Relaxed structures: P21/m Pt6Si5(001) on C2/m NbSb2(10-1)

3 cells of Pt6Si5(001) on 2 of NbSb2(10-1), with [010] along [010]; the film is strained by +4.0% and +2.0% in the plane and −1.9% along its normal. The learned potential PET-MAD placed the film on the substrate, for up to three pairs of terminations. DFT then relaxed up to 6 Å on each side of the interface, with the rest of the substrate held and the rest of the film rigid, and the same atoms of each slab alone.

The interface (12 Nb, 36 Pt, 24 Sb and 30 Si atoms), relaxed in r2SCAN+rVV10:
102
Lattice="3.6578 0 0 0 18.8983 0 0 0 40.32" pbc="T T F"
Sb 1.832 2.595 7.256
Sb 1.832 12.044 7.256
Sb 1.834 6.398 7.746
Sb 1.834 15.847 7.746
Nb 3.656 4.447 8.679
Nb 3.656 13.896 8.679
Nb 0.001 1.426 9.213
Nb 0.001 10.875 9.213
Sb 1.833 8.643 9.538
Sb 1.833 18.093 9.538
Sb 1.83 3.189 10.523
Sb 1.83 12.638 10.523
Sb 3.657 5.905 11.137
Sb 3.657 15.354 11.137
Sb 0.001 0.344 11.848
Sb 0.001 9.793 11.848
Nb 1.829 7.701 12.429
Nb 1.829 17.15 12.429
Nb 1.829 4.656 13.123
Nb 1.829 14.075 13.068
Sb 0 2.547 13.619
Sb 0 11.971 13.632
Sb 0 15.904 14.337
Sb 0 6.522 14.427
Sb 1.829 18.613 14.924
Sb 1.829 9.108 15.13
Sb 1.829 3.674 15.901
Sb 1.829 13.169 15.861
Nb 0 1.53 16.259
Nb 0 11.004 16.299
Nb 0 17.37 16.825
Nb 0 7.975 17.168
Sb 1.829 15.362 17.609
Sb 1.829 5.899 17.716
Sb 1.829 0.186 18.028
Sb 1.829 10.383 18.261
Pt 0 5.833 19.697
Pt 0 11.906 19.727
Pt 1.829 8.15 19.916
Pt 0 18.234 19.857
Pt 1.829 14.362 20.049
Pt 1.829 1.901 20.088
Si 0 3.418 20.087
Si 3.657 15.885 20.146
Si 0 9.568 20.398
Si 1.829 6.151 21.361
Si 1.827 12.399 21.372
Si 1.828 18.686 21.434
Pt 3.657 4.649 22.22
Si 1.828 2.744 22.306
Si 1.83 8.823 22.34
Pt 3.654 10.897 22.311
Si 1.829 15.148 22.328
Pt 3.655 17.125 22.314
Pt 1.828 6.345 23.748
Pt 1.826 0.049 23.774
Pt 3.657 2.419 23.842
Pt 1.827 12.611 23.764
Pt 0.001 8.622 23.867
Pt 0 14.905 23.879
Si 3.656 4.872 24.706
Si 3.656 11.172 24.706
Si 3.656 17.471 24.706
Si 1.831 1.72 25.517
Si 1.831 8.019 25.517
Si 1.831 14.318 25.517
Pt 1.833 5.668 26.463
Pt 1.833 11.967 26.463
Pt 1.833 18.267 26.463
Pt 0.003 3.099 26.552
Pt 0.003 9.398 26.552
Pt 0.003 15.697 26.552
Si 0.004 0.739 27.497
Si 0.004 7.038 27.497
Si 0.004 13.337 27.497
Si 1.833 3.89 28.307
Si 1.833 10.19 28.307
Si 1.833 16.489 28.307
Pt 1.831 0.128 29.168
Pt 1.831 6.428 29.168
Pt 1.831 12.727 29.168
Pt 0.003 2.431 29.251
Pt 0.003 8.73 29.251
Pt 0.003 15.03 29.251
Pt 1.822 4.19 30.693
Pt 1.822 10.489 30.693
Pt 1.822 16.788 30.693
Si 0.001 5.92 30.753
Si 0.001 12.22 30.753
Si 0.001 18.519 30.753
Si 0.006 2.485 31.639
Si 0.006 8.784 31.639
Si 0.006 15.084 31.639
Pt 0.009 0.425 32.959
Si 1.839 5.191 32.977
Pt 0.009 6.724 32.959
Si 1.839 11.491 32.977
Pt 0.009 13.024 32.959
Si 1.839 17.79 32.977
Pt 1.834 2.761 33.062
Pt 1.834 9.061 33.062
Pt 1.834 15.36 33.062

The slab of C2/m NbSb2(10-1) alone (12 Nb and 24 Sb atoms), relaxed in r2SCAN+rVV10:
36
Lattice="3.6578 0 0 0 18.8983 0 0 0 24" pbc="T T F"
Sb 1.832 2.595 6.52
Sb 1.832 12.044 6.52
Sb 1.834 6.398 7.01
Sb 1.834 15.847 7.01
Nb 3.656 4.447 7.943
Nb 3.656 13.896 7.943
Nb 0.001 1.426 8.477
Nb 0.001 10.875 8.477
Sb 1.833 8.643 8.802
Sb 1.833 18.093 8.802
Sb 1.83 3.189 9.787
Sb 1.83 12.638 9.787
Sb 3.657 5.905 10.4
Sb 3.657 15.354 10.4
Sb 0.001 0.344 11.111
Sb 0.001 9.793 11.111
Nb 1.829 7.701 11.693
Nb 1.829 17.15 11.693
Nb 1.829 4.632 12.364
Nb 1.829 14.081 12.364
Sb 0 2.529 12.903
Sb 0 11.978 12.903
Sb 0 6.499 13.634
Sb 0 15.948 13.634
Sb 1.829 9.168 14.265
Sb 1.829 18.618 14.264
Sb 1.829 3.732 15.194
Sb 1.829 13.181 15.194
Nb 0 1.542 15.581
Nb 0 10.991 15.581
Nb 0 7.938 16.158
Nb 0 17.387 16.158
Sb 1.829 5.982 16.948
Sb 1.829 15.432 16.948
Sb 1.829 0.352 17.455
Sb 1.829 9.801 17.455

The strained slab of P21/m Pt6Si5(001) alone (36 Pt and 30 Si atoms), relaxed in r2SCAN+rVV10:
66
Lattice="3.6578 0 0 0 18.8983 0 0 0 26.88" pbc="T T F"
Pt 0.002 5.977 6.923
Pt 0.002 12.277 6.923
Pt 0.002 18.576 6.923
Pt 1.83 2.01 7.002
Si 0.001 3.531 6.984
Pt 1.83 8.309 7.002
Si 0.001 9.831 6.984
Pt 1.83 14.608 7.002
Si 0.001 16.13 6.984
Si 1.831 6.243 8.328
Si 1.831 12.543 8.328
Si 1.831 18.842 8.328
Si 1.829 2.831 9.22
Si 1.829 9.13 9.22
Si 1.829 15.43 9.22
Pt 3.657 4.536 9.273
Pt 3.657 10.835 9.273
Pt 3.657 17.134 9.273
Pt 1.828 6.289 10.693
Pt 1.828 12.589 10.693
Pt 1.828 18.888 10.693
Pt 0.001 2.262 10.78
Pt 0.001 8.561 10.78
Pt 0.001 14.861 10.78
Si 3.657 4.837 11.64
Si 3.657 11.136 11.64
Si 3.657 17.436 11.64
Si 1.833 1.684 12.451
Si 1.833 7.984 12.451
Si 1.833 14.283 12.451
Pt 1.835 5.633 13.397
Pt 1.835 11.932 13.397
Pt 1.835 18.231 13.397
Pt 0.004 3.063 13.487
Pt 0.004 9.363 13.487
Pt 0.004 15.662 13.487
Si 0.005 0.703 14.431
Si 0.005 7.003 14.431
Si 0.005 13.302 14.431
Si 1.834 3.855 15.242
Si 1.834 10.155 15.242
Si 1.834 16.454 15.242
Pt 1.832 0.093 16.102
Pt 1.832 6.392 16.102
Pt 1.832 12.692 16.102
Pt 0.004 2.396 16.186
Pt 0.004 8.695 16.186
Pt 0.004 14.995 16.186
Pt 1.824 4.154 17.627
Pt 1.824 10.454 17.627
Pt 1.824 16.753 17.627
Si 0.003 5.885 17.688
Si 0.003 12.185 17.688
Si 0.003 18.484 17.688
Si 0.008 2.45 18.574
Si 0.008 8.749 18.574
Si 0.008 15.049 18.574
Pt 0.011 0.39 19.894
Si 1.841 5.156 19.911
Pt 0.011 6.689 19.894
Si 1.841 11.455 19.911
Pt 0.011 12.988 19.894
Si 1.841 17.755 19.911
Pt 1.836 2.726 19.997
Pt 1.836 9.026 19.997
Pt 1.836 15.325 19.997

The interface (12 Nb, 36 Pt, 24 Sb and 30 Si atoms), relaxed in r2SCAN+rVV10:
102
Lattice="3.6578 0 0 0 18.8983 0 0 0 40.32" pbc="T T F"
Sb 1.832 2.595 7.13
Sb 1.832 12.044 7.13
Sb 1.834 6.398 7.62
Sb 1.834 15.847 7.62
Nb 3.656 4.447 8.553
Nb 3.656 13.896 8.553
Nb 0.001 1.426 9.088
Nb 0.001 10.875 9.088
Sb 1.833 8.643 9.412
Sb 1.833 18.093 9.412
Sb 1.83 3.189 10.398
Sb 1.83 12.638 10.398
Sb 3.657 5.905 11.011
Sb 3.657 15.354 11.011
Sb 0.001 0.344 11.722
Sb 0.001 9.793 11.722
Nb 1.829 7.701 12.303
Nb 1.829 17.15 12.303
Nb 1.828 14.106 12.916
Nb 1.828 4.609 13.009
Sb 3.657 11.997 13.407
Sb 3.657 2.487 13.604
Sb 3.657 15.941 14.223
Sb 3.657 6.493 14.269
Sb 1.827 9.141 14.896
Sb 1.827 18.57 14.969
Sb 1.827 13.133 15.609
Sb 1.829 3.57 15.88
Nb 3.655 11.002 16.03
Nb 0.001 1.47 16.385
Nb 3.655 17.285 16.839
Nb 3.655 7.977 16.88
Sb 1.825 5.925 17.436
Sb 1.826 15.236 17.368
Sb 1.825 10.65 18.067
Sb 1.826 18.853 18.291
Pt 1.809 2.514 18.754
Pt 1.823 8.21 19.124
Pt 3.652 6.006 19.427
Si 3.641 3.658 19.666
Pt 1.823 14.012 19.672
Si 3.652 15.521 19.696
Pt 3.653 11.688 19.786
Si 3.652 9.347 20.009
Pt 3.653 17.836 19.993
Si 1.822 5.879 21.322
Pt 1.821 3.471 21.389
Pt 1.823 9.918 21.565
Pt 1.823 16.19 21.563
Pt 3.651 1.23 21.739
Pt 3.651 7.456 21.729
Si 1.823 12.314 21.671
Si 1.823 18.577 21.651
Pt 3.652 13.802 21.81
Si 3.648 3.211 23.102
Si 3.651 9.421 23.141
Si 3.651 15.794 23.119
Pt 1.819 4.807 23.856
Pt 1.821 11.143 23.948
Pt 1.821 17.472 23.933
Si 3.651 0.347 23.955
Si 3.65 6.645 23.96
Si 3.651 12.961 24.011
Pt 3.649 3.106 25.451
Pt 3.649 9.405 25.451
Pt 3.649 15.704 25.451
Pt 1.822 0.729 25.55
Pt 1.822 7.028 25.55
Pt 1.822 13.328 25.55
Si 1.82 4.571 26.372
Si 1.82 10.871 26.372
Si 1.82 17.17 26.372
Si 3.654 1.425 27.183
Si 3.654 7.724 27.183
Si 3.654 14.024 27.183
Pt 3.655 3.776 28.129
Pt 3.655 10.075 28.129
Pt 3.655 16.375 28.129
Pt 1.825 0.046 28.218
Pt 1.825 6.345 28.218
Pt 1.825 12.644 28.218
Si 1.833 2.453 29.159
Si 1.833 8.753 29.159
Si 1.833 15.052 29.159
Si 0.024 5.555 30.054
Si 0.024 11.854 30.054
Si 0.024 18.154 30.054
Pt 1.858 0.739 30.803
Pt 1.858 7.039 30.803
Pt 1.858 13.338 30.803
Pt 0.022 3.2 30.869
Pt 0.022 9.499 30.869
Pt 0.022 15.798 30.869
Si 1.847 2.958 32.425
Si 1.847 9.258 32.425
Si 1.847 15.557 32.425
Pt 0.009 5.43 32.576
Pt 0.009 11.729 32.576
Pt 0.009 18.029 32.576
Si 1.838 0.524 33.189
Si 1.838 6.824 33.189
Si 1.838 13.123 33.189

The strained slab of P21/m Pt6Si5(001) alone (36 Pt and 30 Si atoms), relaxed in r2SCAN+rVV10:
66
Lattice="3.6578 0 0 0 18.8983 0 0 0 26.88" pbc="T T F"
Si 3.645 2.808 6.635
Si 3.646 9.107 6.635
Si 3.645 15.407 6.635
Pt 1.816 1.312 6.678
Pt 1.817 7.611 6.678
Pt 1.816 13.911 6.678
Pt 3.644 5.145 7.105
Pt 3.643 11.444 7.105
Pt 3.643 17.744 7.104
Pt 1.814 3.444 8.537
Pt 1.814 9.743 8.537
Pt 1.814 16.043 8.537
Si 1.815 5.839 8.583
Si 1.815 12.138 8.583
Si 1.815 18.438 8.583
Pt 3.644 1.095 8.83
Pt 3.644 7.394 8.831
Pt 3.644 13.694 8.83
Si 3.642 3.093 10.157
Si 3.642 9.393 10.157
Si 3.642 15.692 10.157
Si 3.641 0.276 11.039
Pt 1.811 4.739 10.952
Si 3.641 6.576 11.039
Pt 1.811 11.039 10.952
Si 3.641 12.875 11.039
Pt 1.811 17.338 10.952
Pt 3.639 2.994 12.504
Pt 3.639 9.293 12.504
Pt 3.639 15.593 12.504
Pt 1.812 0.617 12.603
Pt 1.812 6.917 12.603
Pt 1.812 13.216 12.603
Si 1.81 4.46 13.425
Si 1.81 10.759 13.425
Si 1.81 17.059 13.425
Si 3.643 1.313 14.236
Si 3.643 7.612 14.236
Si 3.643 13.912 14.236
Pt 3.645 3.664 15.182
Pt 3.645 9.964 15.182
Pt 3.645 16.263 15.182
Pt 1.815 6.233 15.271
Pt 1.815 12.533 15.271
Pt 1.815 18.832 15.271
Si 1.823 2.342 16.212
Si 1.823 8.641 16.212
Si 1.823 14.94 16.212
Si 0.014 5.443 17.107
Si 0.014 11.743 17.107
Si 0.014 18.042 17.107
Pt 1.848 0.628 17.856
Pt 0.012 3.088 17.922
Pt 1.848 6.927 17.856
Pt 0.012 9.387 17.922
Pt 1.848 13.227 17.856
Pt 0.012 15.687 17.922
Si 1.837 2.846 19.477
Si 1.837 9.146 19.477
Si 1.837 15.445 19.477
Pt 3.657 5.318 19.629
Pt 3.657 11.618 19.629
Pt 3.657 17.917 19.629
Si 1.829 0.412 20.242
Si 1.829 6.712 20.242
Si 1.829 13.011 20.242

The interface (12 Nb, 36 Pt, 24 Sb and 30 Si atoms), relaxed in r2SCAN+rVV10:
102
Lattice="3.6578 0 0 0 18.8983 0 0 0 40.32" pbc="T T F"
Sb 1.832 2.595 7.35
Sb 1.832 12.044 7.35
Sb 1.834 6.398 7.84
Sb 1.834 15.847 7.84
Nb 3.656 4.447 8.773
Nb 3.656 13.896 8.773
Nb 0.001 1.426 9.307
Nb 0.001 10.875 9.307
Sb 1.833 8.643 9.632
Sb 1.833 18.093 9.632
Sb 1.83 3.189 10.617
Sb 1.83 12.638 10.617
Sb 3.657 5.905 11.231
Sb 3.657 15.354 11.231
Sb 0.001 0.344 11.942
Sb 0.001 9.793 11.942
Nb 1.829 7.701 12.523
Nb 1.829 17.15 12.523
Nb 1.822 4.693 13.169
Nb 1.819 14.068 13.178
Sb 3.651 2.597 13.648
Sb 3.641 11.962 13.79
Sb 3.65 15.91 14.439
Sb 3.645 6.547 14.506
Sb 1.815 18.597 15.015
Sb 1.802 9.202 15.292
Sb 1.799 3.752 15.93
Sb 1.803 13.174 15.956
Nb 3.64 1.613 16.26
Nb 3.628 11.106 16.588
Nb 3.633 17.368 17.017
Nb 3.624 8.036 17.27
Sb 1.795 15.287 17.765
Sb 1.796 5.977 17.885
Sb 1.809 0.408 17.979
Sb 1.788 9.911 18.471
Si 3.608 12.386 19.047
Si 3.628 17.802 19.614
Si 1.085 4.522 19.963
Pt 1.776 13.726 19.962
Si 3.595 2.283 20.127
Si 3.598 8.302 20.067
Si 3.586 15.495 20.449
Pt 1.715 0.603 20.525
Pt 1.76 6.88 20.598
Pt 1.777 9.653 21.22
Pt 3.6 11.931 21.515
Pt 1.841 3.08 21.688
Pt 3.604 5.241 21.918
Pt 3.563 17.876 21.943
Pt 1.752 15.613 21.962
Si 1.76 13.214 22.588
Si 1.748 0.433 22.89
Si 1.74 6.722 22.907
Si 3.57 10.121 23.152
Si 3.597 3.567 23.509
Si 3.577 16.215 23.627
Pt 1.73 8.809 24.192
Pt 3.57 12.387 24.36
Pt 1.767 2.3 24.463
Pt 3.555 6.199 24.485
Pt 3.583 18.736 24.505
Pt 1.746 14.859 24.564
Si 1.745 4.69 25.462
Si 1.745 10.989 25.462
Si 1.745 17.289 25.462
Si 3.574 1.538 26.272
Si 3.574 7.837 26.272
Si 3.574 14.137 26.272
Pt 3.572 5.385 27.098
Pt 3.572 11.685 27.098
Pt 3.572 17.984 27.098
Pt 1.746 3.01 27.192
Pt 1.746 9.309 27.192
Pt 1.746 15.608 27.192
Si 1.744 5.632 28.66
Si 1.744 11.931 28.66
Si 1.744 18.231 28.66
Pt 3.572 1.225 28.765
Pt 3.572 7.525 28.765
Pt 3.572 13.824 28.765
Si 1.744 2.837 29.556
Si 1.744 9.137 29.556
Si 1.744 15.436 29.556
Pt 1.743 4.848 30.872
Pt 1.743 11.147 30.872
Pt 1.743 17.447 30.872
Si 3.572 0.105 31.147
Si 3.572 6.405 31.147
Si 3.572 12.704 31.147
Pt 3.571 2.503 31.181
Pt 3.571 8.802 31.181
Pt 3.571 15.102 31.181
Pt 1.744 0.794 32.62
Pt 1.744 7.094 32.62
Pt 1.744 13.393 32.62
Pt 3.574 4.64 33.042
Pt 3.574 10.94 33.042
Pt 3.574 17.239 33.042
Si 1.747 3.141 33.064
Si 1.747 9.441 33.064
Si 1.747 15.74 33.064

The strained slab of P21/m Pt6Si5(001) alone (36 Pt and 30 Si atoms), relaxed in r2SCAN+rVV10:
66
Lattice="3.6578 0 0 0 18.8983 0 0 0 26.88" pbc="T T F"
Si 3.627 12.691 6.669
Si 3.59 18.249 6.675
Si 3.62 2.471 7.145
Si 1.078 4.704 7.094
Pt 1.752 0.788 7.422
Pt 1.797 13.841 7.424
Si 3.578 15.963 7.463
Pt 1.683 7.03 7.651
Si 3.525 8.534 7.674
Pt 1.814 3.179 8.842
Pt 1.705 9.596 8.799
Pt 3.567 11.961 8.944
Pt 1.744 15.99 9.029
Pt 3.57 5.388 9.071
Pt 3.571 18.196 9.095
Si 1.74 0.708 9.904
Si 1.733 13.351 9.855
Si 1.699 6.893 10.043
Si 3.53 10.18 10.595
Si 3.576 3.75 10.713
Si 3.559 16.445 10.74
Pt 1.752 2.437 11.643
Pt 1.696 8.807 11.607
Pt 3.509 6.293 11.68
Pt 3.533 12.532 11.659
Pt 1.723 15.037 11.674
Pt 3.545 18.862 11.702
Si 1.71 4.821 12.666
Si 1.71 11.121 12.666
Si 1.71 17.42 12.666
Si 3.538 1.669 13.477
Si 3.538 7.969 13.477
Si 3.538 14.268 13.477
Pt 3.537 5.517 14.303
Pt 3.537 11.816 14.303
Pt 3.537 18.116 14.303
Pt 1.711 3.141 14.397
Pt 1.711 9.441 14.397
Pt 1.711 15.74 14.397
Si 1.709 5.763 15.865
Si 1.709 12.063 15.865
Si 1.709 18.362 15.865
Pt 3.536 1.357 15.97
Pt 3.536 7.656 15.97
Pt 3.536 13.956 15.97
Si 1.709 2.969 16.76
Si 1.709 9.268 16.76
Si 1.709 15.568 16.76
Pt 1.708 4.979 18.077
Pt 1.708 11.279 18.077
Pt 1.708 17.578 18.077
Si 3.537 0.237 18.352
Pt 3.536 2.635 18.386
Si 3.537 6.537 18.352
Pt 3.536 8.934 18.386
Si 3.537 12.836 18.352
Pt 3.536 15.233 18.386
Pt 1.708 0.926 19.824
Pt 1.708 7.225 19.824
Pt 1.708 13.524 19.824
Pt 3.538 4.772 20.247
Pt 3.538 11.071 20.247
Pt 3.538 17.371 20.247
Si 1.712 3.273 20.268
Si 1.712 9.572 20.268
Si 1.712 15.872 20.268
